Relaxed structures from a DFT study of CH3C(CH3)CH3 adsorbed on Mo/N-terminated β-Mo2N(001)

They can include metastable forms and reference structures, such as a clean host or a free molecule. Learned potentials proposed many of the starting structures, and made any amorphous part.

A slab (C4H9Mo72N36), relaxed in rev-vdW-DF2 with the first 72 atoms held:
121
Lattice="12.0037 0 0 -3.0009 9.0027 0 0 0 27.5" pbc="T T F"
Mo 1.511 1.5 6
Mo 7.512 1.5 6
Mo -1.49 4.501 6
Mo 4.511 4.501 6
Mo 1.51 7.502 6
Mo 7.512 7.502 6
N 0.01 0 6.094
N 6.012 0 6.094
N 3.011 3.001 6.094
N 9.013 3.001 6.094
N 0.01 6.002 6.094
N 6.012 6.002 6.094
Mo 4.511 1.5 6.189
Mo 10.513 1.5 6.189
Mo 1.511 4.501 6.189
Mo 7.512 4.501 6.189
Mo -1.49 7.502 6.189
Mo 4.511 7.502 6.189
Mo 3.011 0 7.997
Mo 9.013 0 7.997
Mo 0.01 3.001 7.997
Mo 6.012 3.001 7.997
Mo 3.011 6.002 7.997
Mo 9.013 6.002 7.997
N 1.511 1.5 8.091
N 7.512 1.5 8.091
N -1.49 4.501 8.091
N 4.511 4.501 8.091
N 1.51 7.502 8.091
N 7.512 7.502 8.091
Mo 0.01 0 8.185
Mo 6.012 0 8.185
Mo 3.011 3.001 8.185
Mo 9.013 3.001 8.185
Mo 0.01 6.002 8.185
Mo 6.012 6.002 8.185
Mo 4.511 1.5 9.993
Mo 10.513 1.5 9.993
Mo 1.511 4.501 9.993
Mo 7.512 4.501 9.993
Mo -1.49 7.502 9.993
Mo 4.511 7.502 9.993
N 3.011 0 10.088
N 9.013 0 10.088
N 0.01 3.001 10.088
N 6.012 3.001 10.088
N 3.011 6.002 10.088
N 9.013 6.002 10.088
Mo 1.511 1.5 10.182
Mo 7.512 1.5 10.182
Mo -1.49 4.501 10.182
Mo 4.511 4.501 10.182
Mo 1.51 7.502 10.182
Mo 7.512 7.502 10.182
Mo 0.01 0 11.99
Mo 6.012 0 11.99
Mo 3.011 3.001 11.99
Mo 9.013 3.001 11.99
Mo 0.01 6.002 11.99
Mo 6.012 6.002 11.99
N 4.511 1.5 12.084
N 10.513 1.5 12.084
N 1.511 4.501 12.084
N 7.512 4.501 12.084
N -1.49 7.502 12.084
N 4.511 7.502 12.084
Mo 3.011 0 12.178
Mo 9.013 0 12.178
Mo 0.01 3.001 12.178
Mo 6.012 3.001 12.178
Mo 3.011 6.002 12.178
Mo 9.013 6.002 12.178
N 6.014 0.004 14.047
N 3.015 3.003 14.039
Mo 1.513 1.502 14.122
N 9.016 3 14.065
N 0.01 6.003 14.057
N 6.014 6.004 14.067
Mo 1.514 7.496 14.13
N -2.989 9 14.053
Mo 7.513 1.49 14.164
Mo -1.491 4.503 14.161
Mo 4.501 4.496 14.16
Mo 7.512 7.501 14.165
Mo 4.5 1.488 14.277
Mo 10.515 1.503 14.262
Mo 1.518 4.497 14.273
Mo 7.511 4.497 14.266
Mo -1.505 7.489 14.258
Mo 4.503 7.497 14.269
Mo 9.022 0.008 15.983
Mo 0.006 3.004 15.979
Mo 6.049 3.025 15.958
Mo 0.001 5.967 16.049
Mo 3.02 6.011 15.986
Mo 9.013 6.003 15.977
Mo 8.97 8.988 16.047
Mo 3.065 0.06 16.051
Mo 3.001 3.001 16.073
Mo 9.021 2.998 16.062
Mo 6.011 6.01 16.063
Mo 3.014 8.986 16.064
N 1.467 1.495 16.239
N 7.517 1.493 16.321
N 4.517 4.496 16.307
N 10.499 4.5 16.341
N 1.507 7.469 16.261
N 7.502 7.489 16.345
H 5.602 0.429 18.245
H 2.451 2.521 18.186
H 4.292 2.487 18.186
C 3.384 0.49 18.273
C 3.371 1.994 18.559
H 1.813 7.871 18.706
H 1.27 0.213 18.797
C 1.727 8.963 18.778
H -0.757 7.73 18.916
C -0.738 8.82 19.074
H 3.341 2.221 19.646
H 4.907 0.244 19.837
H -0.612 9 20.164

A slab (C4H9Mo72N36), relaxed in rev-vdW-DF2 with the first 72 atoms held:
121
Lattice="12.0037 0 0 -3.0009 9.0027 0 0 0 27.5" pbc="T T F"
Mo 1.511 1.5 6
Mo 7.512 1.5 6
Mo -1.49 4.501 6
Mo 4.511 4.501 6
Mo 1.51 7.502 6
Mo 7.512 7.502 6
N 0.01 0 6.094
N 6.012 0 6.094
N 3.011 3.001 6.094
N 9.013 3.001 6.094
N 0.01 6.002 6.094
N 6.012 6.002 6.094
Mo 4.511 1.5 6.189
Mo 10.513 1.5 6.189
Mo 1.511 4.501 6.189
Mo 7.512 4.501 6.189
Mo -1.49 7.502 6.189
Mo 4.511 7.502 6.189
Mo 3.011 0 7.997
Mo 9.013 0 7.997
Mo 0.01 3.001 7.997
Mo 6.012 3.001 7.997
Mo 3.011 6.002 7.997
Mo 9.013 6.002 7.997
N 1.511 1.5 8.091
N 7.512 1.5 8.091
N -1.49 4.501 8.091
N 4.511 4.501 8.091
N 1.51 7.502 8.091
N 7.512 7.502 8.091
Mo 0.01 0 8.185
Mo 6.012 0 8.185
Mo 3.011 3.001 8.185
Mo 9.013 3.001 8.185
Mo 0.01 6.002 8.185
Mo 6.012 6.002 8.185
Mo 4.511 1.5 9.993
Mo 10.513 1.5 9.993
Mo 1.511 4.501 9.993
Mo 7.512 4.501 9.993
Mo -1.49 7.502 9.993
Mo 4.511 7.502 9.993
N 3.011 0 10.088
N 9.013 0 10.088
N 0.01 3.001 10.088
N 6.012 3.001 10.088
N 3.011 6.002 10.088
N 9.013 6.002 10.088
Mo 1.511 1.5 10.182
Mo 7.512 1.5 10.182
Mo -1.49 4.501 10.182
Mo 4.511 4.501 10.182
Mo 1.51 7.502 10.182
Mo 7.512 7.502 10.182
Mo 0.01 0 11.99
Mo 6.012 0 11.99
Mo 3.011 3.001 11.99
Mo 9.013 3.001 11.99
Mo 0.01 6.002 11.99
Mo 6.012 6.002 11.99
N 4.511 1.5 12.084
N 10.513 1.5 12.084
N 1.511 4.501 12.084
N 7.512 4.501 12.084
N -1.49 7.502 12.084
N 4.511 7.502 12.084
Mo 3.011 0 12.178
Mo 9.013 0 12.178
Mo 0.01 3.001 12.178
Mo 6.012 3.001 12.178
Mo 3.011 6.002 12.178
Mo 9.013 6.002 12.178
N 3.013 3.002 14.043
N 0.01 6.002 14.043
N 0.007 0.001 14.055
N 6.012 0 14.068
Mo 1.513 1.497 14.124
N 9.011 2.997 14.053
Mo -1.491 4.504 14.123
N 6.013 6 14.065
Mo 7.51 1.5 14.165
Mo 4.508 4.49 14.164
Mo 1.501 7.498 14.162
Mo 7.51 7.506 14.162
Mo 4.503 1.499 14.271
Mo 10.499 1.488 14.258
Mo 1.501 4.491 14.274
Mo 7.512 4.504 14.262
Mo -1.482 7.5 14.273
Mo 4.512 7.5 14.266
Mo 3.017 0.004 15.984
Mo 9.011 0.001 15.976
Mo 0.058 3.05 16.049
Mo 6.022 3.01 15.983
Mo 8.976 2.991 16.047
Mo 3.042 6.029 15.96
Mo 9.009 6.002 15.978
Mo 9.005 8.963 16.048
Mo 6.015 0.014 16.063
Mo 3.008 3.003 16.068
Mo 0.014 5.998 16.07
Mo 6.024 6.006 16.062
N 1.509 1.467 16.248
N 10.476 4.504 16.246
N 7.507 1.493 16.346
N 4.522 4.5 16.315
N 1.519 7.505 16.314
N 7.5 7.503 16.343
H 2.586 3.771 18.111
H 0.784 5.58 18.109
C 0.41 3.406 18.279
H 2.131 2.051 18.543
H -0.94 5.133 18.534
C 1.861 3.11 18.667
C 0.117 4.859 18.663
H -0.317 1.427 18.888
H 10.432 2.686 18.886
C -0.507 2.493 19.099
H 2.072 3.369 19.726
H 0.373 5.072 19.723
H -0.355 2.647 20.189

A slab (C4H9Mo72N36), relaxed in rev-vdW-DF2 with the first 72 atoms held:
121
Lattice="12.0037 0 0 -3.0009 9.0027 0 0 0 27.5" pbc="T T F"
Mo 1.511 1.5 6
Mo 7.512 1.5 6
Mo -1.49 4.501 6
Mo 4.511 4.501 6
Mo 1.51 7.502 6
Mo 7.512 7.502 6
N 0.01 0 6.094
N 6.012 0 6.094
N 3.011 3.001 6.094
N 9.013 3.001 6.094
N 0.01 6.002 6.094
N 6.012 6.002 6.094
Mo 4.511 1.5 6.189
Mo 10.513 1.5 6.189
Mo 1.511 4.501 6.189
Mo 7.512 4.501 6.189
Mo -1.49 7.502 6.189
Mo 4.511 7.502 6.189
Mo 3.011 0 7.997
Mo 9.013 0 7.997
Mo 0.01 3.001 7.997
Mo 6.012 3.001 7.997
Mo 3.011 6.002 7.997
Mo 9.013 6.002 7.997
N 1.511 1.5 8.091
N 7.512 1.5 8.091
N -1.49 4.501 8.091
N 4.511 4.501 8.091
N 1.51 7.502 8.091
N 7.512 7.502 8.091
Mo 0.01 0 8.185
Mo 6.012 0 8.185
Mo 3.011 3.001 8.185
Mo 9.013 3.001 8.185
Mo 0.01 6.002 8.185
Mo 6.012 6.002 8.185
Mo 4.511 1.5 9.993
Mo 10.513 1.5 9.993
Mo 1.511 4.501 9.993
Mo 7.512 4.501 9.993
Mo -1.49 7.502 9.993
Mo 4.511 7.502 9.993
N 3.011 0 10.088
N 9.013 0 10.088
N 0.01 3.001 10.088
N 6.012 3.001 10.088
N 3.011 6.002 10.088
N 9.013 6.002 10.088
Mo 1.511 1.5 10.182
Mo 7.512 1.5 10.182
Mo -1.49 4.501 10.182
Mo 4.511 4.501 10.182
Mo 1.51 7.502 10.182
Mo 7.512 7.502 10.182
Mo 0.01 0 11.99
Mo 6.012 0 11.99
Mo 3.011 3.001 11.99
Mo 9.013 3.001 11.99
Mo 0.01 6.002 11.99
Mo 6.012 6.002 11.99
N 4.511 1.5 12.084
N 10.513 1.5 12.084
N 1.511 4.501 12.084
N 7.512 4.501 12.084
N -1.49 7.502 12.084
N 4.511 7.502 12.084
Mo 3.011 0 12.178
Mo 9.013 0 12.178
Mo 0.01 3.001 12.178
Mo 6.012 3.001 12.178
Mo 3.011 6.002 12.178
Mo 9.013 6.002 12.178
N 3.007 3.005 14.007
N 0.012 -0.001 14.059
N 6.006 0.006 14.058
N 9.012 3 14.066
N 0.01 6.004 14.066
N 6.016 5.999 14.061
Mo 1.527 1.52 14.152
Mo 7.5 1.511 14.171
Mo -1.497 4.512 14.165
Mo 4.493 4.483 14.151
Mo 1.496 7.515 14.169
Mo 7.511 7.504 14.163
Mo 4.504 1.51 14.286
Mo 10.527 1.507 14.259
Mo 1.532 4.484 14.278
Mo 7.515 4.497 14.266
Mo -1.488 7.502 14.269
Mo 4.507 7.49 14.26
Mo 3.009 0.003 15.999
Mo 9.014 0.007 15.975
Mo -0.009 2.996 15.976
Mo 6.018 3.009 15.994
Mo 3.021 6.014 15.978
Mo 9.012 6.002 15.975
Mo 3.053 8.963 16.048
Mo 9.04 2.992 16.063
Mo 0.021 5.968 16.058
Mo 6.025 6.021 16.056
Mo 8.99 8.982 16.054
Mo 3.068 2.939 16.159
N 1.476 1.511 16.264
N 7.519 1.499 16.331
N -1.496 4.508 16.345
N 4.512 4.521 16.275
N 1.51 7.494 16.325
N 7.508 7.5 16.341
H 2.571 0.411 18.146
H 4.396 0.524 18.255
C 3.405 2.48 18.347
H 5.611 2.677 18.266
C 3.442 0.97 18.593
H 4.752 4.154 18.818
H 1.28 2.662 18.872
C 4.729 3.056 18.852
H 2.191 4.184 19.018
C 2.255 3.093 19.158
H 3.351 0.712 19.67
H 4.947 2.741 19.894
H 2.389 2.901 20.244

A slab (C4H9Mo72N36), relaxed in rev-vdW-DF2 with the first 72 atoms held:
121
Lattice="12.0037 0 0 -3.0009 9.0027 0 0 0 27.5" pbc="T T F"
Mo 1.511 1.5 6
Mo 7.512 1.5 6
Mo -1.49 4.501 6
Mo 4.511 4.501 6
Mo 1.51 7.502 6
Mo 7.512 7.502 6
N 0.01 0 6.094
N 6.012 0 6.094
N 3.011 3.001 6.094
N 9.013 3.001 6.094
N 0.01 6.002 6.094
N 6.012 6.002 6.094
Mo 4.511 1.5 6.189
Mo 10.513 1.5 6.189
Mo 1.511 4.501 6.189
Mo 7.512 4.501 6.189
Mo -1.49 7.502 6.189
Mo 4.511 7.502 6.189
Mo 3.011 0 7.997
Mo 9.013 0 7.997
Mo 0.01 3.001 7.997
Mo 6.012 3.001 7.997
Mo 3.011 6.002 7.997
Mo 9.013 6.002 7.997
N 1.511 1.5 8.091
N 7.512 1.5 8.091
N -1.49 4.501 8.091
N 4.511 4.501 8.091
N 1.51 7.502 8.091
N 7.512 7.502 8.091
Mo 0.01 0 8.185
Mo 6.012 0 8.185
Mo 3.011 3.001 8.185
Mo 9.013 3.001 8.185
Mo 0.01 6.002 8.185
Mo 6.012 6.002 8.185
Mo 4.511 1.5 9.993
Mo 10.513 1.5 9.993
Mo 1.511 4.501 9.993
Mo 7.512 4.501 9.993
Mo -1.49 7.502 9.993
Mo 4.511 7.502 9.993
N 3.011 0 10.088
N 9.013 0 10.088
N 0.01 3.001 10.088
N 6.012 3.001 10.088
N 3.011 6.002 10.088
N 9.013 6.002 10.088
Mo 1.511 1.5 10.182
Mo 7.512 1.5 10.182
Mo -1.49 4.501 10.182
Mo 4.511 4.501 10.182
Mo 1.51 7.502 10.182
Mo 7.512 7.502 10.182
Mo 0.01 0 11.99
Mo 6.012 0 11.99
Mo 3.011 3.001 11.99
Mo 9.013 3.001 11.99
Mo 0.01 6.002 11.99
Mo 6.012 6.002 11.99
N 4.511 1.5 12.084
N 10.513 1.5 12.084
N 1.511 4.501 12.084
N 7.512 4.501 12.084
N -1.49 7.502 12.084
N 4.511 7.502 12.084
Mo 3.011 0 12.178
Mo 9.013 0 12.178
Mo 0.01 3.001 12.178
Mo 6.012 3.001 12.178
Mo 3.011 6.002 12.178
Mo 9.013 6.002 12.178
N 9.017 2.998 14.006
N 6.008 0.004 14.059
Mo 7.527 1.52 14.149
N 3.011 3.001 14.066
N 0.009 6.003 14.058
N 6.017 5.995 14.059
N -2.992 8.999 14.067
Mo 1.516 1.489 14.164
Mo 4.522 4.491 14.172
Mo 10.495 4.484 14.153
Mo 1.511 7.503 14.16
Mo 7.527 7.49 14.172
Mo 4.508 1.504 14.267
Mo 10.493 1.518 14.278
Mo 1.5 4.497 14.26
Mo 7.522 4.491 14.286
Mo -1.492 7.503 14.269
Mo 4.516 7.513 14.26
Mo 3.011 0.003 15.975
Mo 0.028 3.009 15.975
Mo 6.017 3.004 15.998
Mo 3.01 6 15.976
Mo 5.976 6.039 16.048
Mo 9.007 5.996 15.998
Mo 6.001 8.988 15.975
Mo 0.001 0.032 16.059
Mo 2.983 3.006 16.062
Mo 0.033 6.016 16.054
Mo 2.998 8.976 16.054
Mo 8.97 3.047 16.16
N 1.513 1.496 16.345
N 7.513 1.475 16.268
N -1.461 4.497 16.273
N 4.498 4.506 16.326
N 1.509 7.504 16.339
N 7.513 7.512 16.331
H 6.419 3.731 18.116
H 8.293 5.594 18.117
C 8.597 3.415 18.36
H 6.891 2.048 18.616
H 9.969 5.114 18.632
C 7.141 3.114 18.721
C 8.901 4.869 18.727
H 9.313 1.436 18.984
H 10.571 2.692 18.992
C 9.504 2.501 19.195
H 6.899 3.401 19.766
H 8.604 5.109 19.77
H 9.338 2.659 20.282

A slab (C4H9Mo72N36), relaxed in rev-vdW-DF2 with the first 72 atoms held:
121
Lattice="12.0037 0 0 -3.0009 9.0027 0 0 0 27.5" pbc="T T F"
Mo 1.511 1.5 6
Mo 7.512 1.5 6
Mo -1.49 4.501 6
Mo 4.511 4.501 6
Mo 1.51 7.502 6
Mo 7.512 7.502 6
N 0.01 0 6.094
N 6.012 0 6.094
N 3.011 3.001 6.094
N 9.013 3.001 6.094
N 0.01 6.002 6.094
N 6.012 6.002 6.094
Mo 4.511 1.5 6.189
Mo 10.513 1.5 6.189
Mo 1.511 4.501 6.189
Mo 7.512 4.501 6.189
Mo -1.49 7.502 6.189
Mo 4.511 7.502 6.189
Mo 3.011 0 7.997
Mo 9.013 0 7.997
Mo 0.01 3.001 7.997
Mo 6.012 3.001 7.997
Mo 3.011 6.002 7.997
Mo 9.013 6.002 7.997
N 1.511 1.5 8.091
N 7.512 1.5 8.091
N -1.49 4.501 8.091
N 4.511 4.501 8.091
N 1.51 7.502 8.091
N 7.512 7.502 8.091
Mo 0.01 0 8.185
Mo 6.012 0 8.185
Mo 3.011 3.001 8.185
Mo 9.013 3.001 8.185
Mo 0.01 6.002 8.185
Mo 6.012 6.002 8.185
Mo 4.511 1.5 9.993
Mo 10.513 1.5 9.993
Mo 1.511 4.501 9.993
Mo 7.512 4.501 9.993
Mo -1.49 7.502 9.993
Mo 4.511 7.502 9.993
N 3.011 0 10.088
N 9.013 0 10.088
N 0.01 3.001 10.088
N 6.012 3.001 10.088
N 3.011 6.002 10.088
N 9.013 6.002 10.088
Mo 1.511 1.5 10.182
Mo 7.512 1.5 10.182
Mo -1.49 4.501 10.182
Mo 4.511 4.501 10.182
Mo 1.51 7.502 10.182
Mo 7.512 7.502 10.182
Mo 0.01 0 11.99
Mo 6.012 0 11.99
Mo 3.011 3.001 11.99
Mo 9.013 3.001 11.99
Mo 0.01 6.002 11.99
Mo 6.012 6.002 11.99
N 4.511 1.5 12.084
N 10.513 1.5 12.084
N 1.511 4.501 12.084
N 7.512 4.501 12.084
N -1.49 7.502 12.084
N 4.511 7.502 12.084
Mo 3.011 0 12.178
Mo 9.013 0 12.178
Mo 0.01 3.001 12.178
Mo 6.012 3.001 12.178
Mo 3.011 6.002 12.178
Mo 9.013 6.002 12.178
N 6.012 -0.001 14.049
N 0.007 0.007 14.06
N 3.006 3.004 14.071
N 9.009 3.005 14.063
N -0.005 6.019 14.059
N 6.014 5.998 14.059
Mo 1.527 1.522 14.168
Mo 7.498 1.521 14.167
Mo -1.503 4.514 14.158
Mo 1.503 4.508 14.237
Mo 4.491 4.485 14.156
Mo 1.489 7.519 14.163
Mo 7.51 7.504 14.158
Mo 4.523 1.493 14.252
Mo 10.53 1.517 14.258
Mo 7.502 4.495 14.266
Mo -1.492 7.515 14.265
Mo 4.502 7.482 14.251
Mo 3.015 0.008 15.99
Mo 9.017 0.005 15.975
Mo -0.024 2.995 15.967
Mo 6.006 2.994 15.991
Mo 3.017 6.018 15.965
Mo 9.004 6 15.975
Mo 3.055 8.955 16.035
Mo 9.033 3.001 16.058
Mo 0.008 5.986 16.05
Mo 6.026 6.046 16.056
Mo 8.975 8.981 16.057
Mo 3.035 2.968 16.179
N 1.462 1.49 16.28
N 7.528 1.49 16.315
N -1.5 4.511 16.338
N 4.528 4.54 16.268
N 1.512 7.496 16.319
N 7.509 7.503 16.345
H 2.113 3.834 17.746
H 2.62 0.348 18.165
C 3.723 2.291 18.209
H 5.927 2.253 18.167
H 4.42 0.23 18.393
C 3.526 0.838 18.613
C 2.592 3.203 18.612
H 5.21 3.87 18.561
C 5.086 2.785 18.68
H 1.718 2.671 19.017
H 2.901 4.016 19.288
H 3.342 0.731 19.703
H 5.26 2.554 19.751
